Relaxed structures: Fm-3m Cu(111) on Fm-3m K2O(111)

13 cells of Cu(111) on 4 of K2O(111), with [4-1-3] along [10-1]; the film is strained by −1.6% and −1.6% in the plane and +1.1% along its normal. The learned potential PET-MAD placed the film on the substrate, for up to three pairs of terminations. DFT then relaxed up to 6 Å on each side of the interface, with the rest of the substrate held and the rest of the film rigid, and the same atoms of each slab alone.

The interface (Cu78K40O20), relaxed in r2SCAN+rVV10:
138
Lattice="8.9541 0 0 -4.477 7.7545 0 0 0 43.2" pbc="T T F"
K 2.24 1.284 6.549
K 6.717 1.284 6.549
K 0.002 5.161 6.549
K 4.479 5.161 6.549
O 0 2.579 7.596
O 4.478 2.579 7.596
O -2.238 6.456 7.596
O 2.239 6.456 7.596
K -2.235 3.873 8.503
K 2.242 3.873 8.503
K -4.474 7.75 8.503
K 0.003 7.75 8.503
K -0.002 2.581 10.328
K 4.475 2.581 10.328
K -2.241 6.459 10.328
K 2.236 6.459 10.328
O -2.236 3.875 11.242
O 2.241 3.875 11.242
O -4.474 7.752 11.242
O 0.003 7.752 11.242
K 2.239 1.292 12.138
K 6.716 1.292 12.138
K 0 5.17 12.138
K 4.477 5.17 12.138
K 0 0 13.966
K 4.477 0 13.966
K -2.239 3.877 13.966
K 2.239 3.877 13.966
O 2.239 1.292 14.879
O 6.716 1.292 14.879
O 0 5.17 14.879
O 4.477 5.17 14.879
K 0 2.585 15.793
K 4.477 2.585 15.793
K -2.239 6.462 15.793
K 2.239 6.462 15.793
K 2.239 1.292 17.621
K 6.716 1.292 17.621
K 0 5.17 17.621
K 4.477 5.17 17.621
O 0.001 2.586 18.488
O 4.478 2.585 18.488
O -2.239 6.462 18.488
O 2.239 6.463 18.487
K 0.001 0.002 19.426
K 4.475 0.002 19.427
K -2.239 3.877 19.427
K 2.242 3.879 19.428
K 0.004 2.589 21.312
K 4.478 2.583 21.322
K -2.238 6.458 21.316
K 2.237 6.464 21.311
O 0.001 0.001 22.039
O -2.236 3.876 22.043
O 2.24 3.88 22.044
O 0 7.753 22.043
K 2.236 1.29 23.271
K 6.724 1.297 23.27
K 0.005 5.175 23.276
K 4.472 5.172 23.272
Cu 7.664 0.508 26.398
Cu 1.115 1.106 26.403
Cu 3.533 1.704 26.396
Cu 5.937 2.302 26.399
Cu -0.603 2.895 26.373
Cu 1.807 3.493 26.36
Cu 4.216 4.085 26.405
Cu -2.325 4.685 26.364
Cu 0.085 5.282 26.434
Cu 2.495 5.879 26.375
Cu 4.908 6.478 26.391
Cu -1.638 7.07 26.375
Cu 0.773 7.666 26.365
Cu 3.878 0.287 28.451
Cu 6.285 0.886 28.455
Cu -0.258 1.484 28.461
Cu 2.156 2.083 28.455
Cu 4.566 2.676 28.466
Cu 6.979 3.276 28.451
Cu 0.436 3.864 28.457
Cu 2.84 4.466 28.452
Cu 5.257 5.062 28.455
Cu -1.294 5.659 28.46
Cu 1.125 6.26 28.461
Cu 3.534 6.85 28.457
Cu -3.009 7.449 28.459
Cu 0.115 0.081 30.529
Cu 2.526 0.678 30.527
Cu 4.936 1.274 30.529
Cu 7.346 1.872 30.527
Cu 0.804 2.467 30.529
Cu 3.214 3.065 30.529
Cu 5.626 3.661 30.529
Cu -0.918 4.257 30.528
Cu 1.492 4.854 30.528
Cu 3.903 5.449 30.527
Cu -2.641 6.047 30.529
Cu -0.23 6.643 30.529
Cu 2.182 7.24 30.529
Cu 7.723 0.493 32.606
Cu 1.179 1.089 32.606
Cu 3.59 1.686 32.606
Cu 6.001 2.282 32.606
Cu -0.543 2.879 32.606
Cu 1.868 3.475 32.606
Cu 4.279 4.072 32.606
Cu -2.265 4.668 32.606
Cu 0.146 5.265 32.606
Cu 2.557 5.861 32.606
Cu 4.967 6.458 32.606
Cu -1.576 7.054 32.606
Cu 0.835 7.651 32.606
Cu 3.939 0.287 34.658
Cu 6.35 0.883 34.658
Cu -0.194 1.48 34.658
Cu 2.217 2.076 34.658
Cu 4.628 2.673 34.658
Cu 7.038 3.269 34.658
Cu 0.495 3.866 34.658
Cu 2.906 4.462 34.658
Cu 5.317 5.059 34.658
Cu -1.227 5.655 34.658
Cu 1.184 6.252 34.658
Cu 3.595 6.848 34.658
Cu -2.949 7.445 34.658
Cu 0.151 0.089 36.711
Cu 2.562 0.685 36.711
Cu 4.972 1.282 36.711
Cu 7.383 1.878 36.711
Cu 0.84 2.474 36.711
Cu 3.25 3.071 36.711
Cu 5.661 3.668 36.711
Cu -0.882 4.264 36.711
Cu 1.529 4.861 36.711
Cu 3.939 5.457 36.711
Cu -2.604 6.054 36.711
Cu -0.193 6.65 36.711
Cu 2.217 7.247 36.711

The strained slab of Fm-3m Cu(111) alone (Cu78), relaxed in r2SCAN+rVV10:
78
Lattice="8.9541 0 0 -4.477 7.7545 0 0 0 24" pbc="T T F"
Cu 7.646 0.502 6.819
Cu 1.103 1.098 6.819
Cu 3.514 1.695 6.819
Cu 5.924 2.291 6.819
Cu -0.619 2.888 6.819
Cu 1.792 3.485 6.819
Cu 4.202 4.081 6.819
Cu -2.341 4.678 6.819
Cu 0.07 5.274 6.819
Cu 2.48 5.87 6.819
Cu 4.891 6.467 6.819
Cu -1.652 7.063 6.819
Cu 0.758 7.66 6.819
Cu 3.857 0.293 8.882
Cu 6.268 0.889 8.882
Cu -0.275 1.486 8.882
Cu 2.135 2.083 8.882
Cu 4.546 2.679 8.882
Cu 6.957 3.275 8.881
Cu 0.413 3.872 8.882
Cu 2.824 4.468 8.881
Cu 5.235 5.065 8.882
Cu -1.309 5.662 8.881
Cu 1.102 6.258 8.882
Cu 3.513 6.854 8.882
Cu -3.03 7.451 8.882
Cu 0.08 0.088 10.953
Cu 2.491 0.685 10.953
Cu 4.902 1.281 10.953
Cu 7.312 1.877 10.952
Cu 0.769 2.474 10.953
Cu 3.18 3.071 10.952
Cu 5.59 3.667 10.953
Cu -0.953 4.263 10.952
Cu 1.458 4.86 10.953
Cu 3.868 5.456 10.953
Cu -2.675 6.053 10.953
Cu -0.264 6.649 10.953
Cu 2.146 7.246 10.953
Cu 7.672 0.497 13.027
Cu 1.129 1.093 13.027
Cu 3.54 1.69 13.027
Cu 5.951 2.286 13.027
Cu -0.593 2.883 13.027
Cu 1.818 3.479 13.027
Cu 4.229 4.076 13.027
Cu -2.315 4.672 13.027
Cu 0.096 5.269 13.027
Cu 2.507 5.865 13.027
Cu 4.917 6.462 13.027
Cu -1.626 7.058 13.027
Cu 0.785 7.655 13.027
Cu 3.889 0.291 15.079
Cu 6.3 0.887 15.079
Cu -0.244 1.484 15.079
Cu 2.167 2.08 15.079
Cu 4.578 2.677 15.079
Cu 6.989 3.273 15.079
Cu 0.445 3.869 15.079
Cu 2.856 4.466 15.079
Cu 5.266 5.062 15.079
Cu -1.277 5.659 15.079
Cu 1.134 6.255 15.079
Cu 3.545 6.852 15.079
Cu -2.999 7.449 15.079
Cu 0.101 0.093 17.132
Cu 2.512 0.689 17.132
Cu 4.922 1.286 17.132
Cu 7.333 1.882 17.132
Cu 0.79 2.479 17.132
Cu 3.2 3.075 17.132
Cu 5.611 3.672 17.132
Cu -0.932 4.268 17.132
Cu 1.479 4.864 17.132
Cu 3.889 5.461 17.132
Cu -2.654 6.058 17.132
Cu -0.243 6.654 17.132
Cu 2.167 7.25 17.132
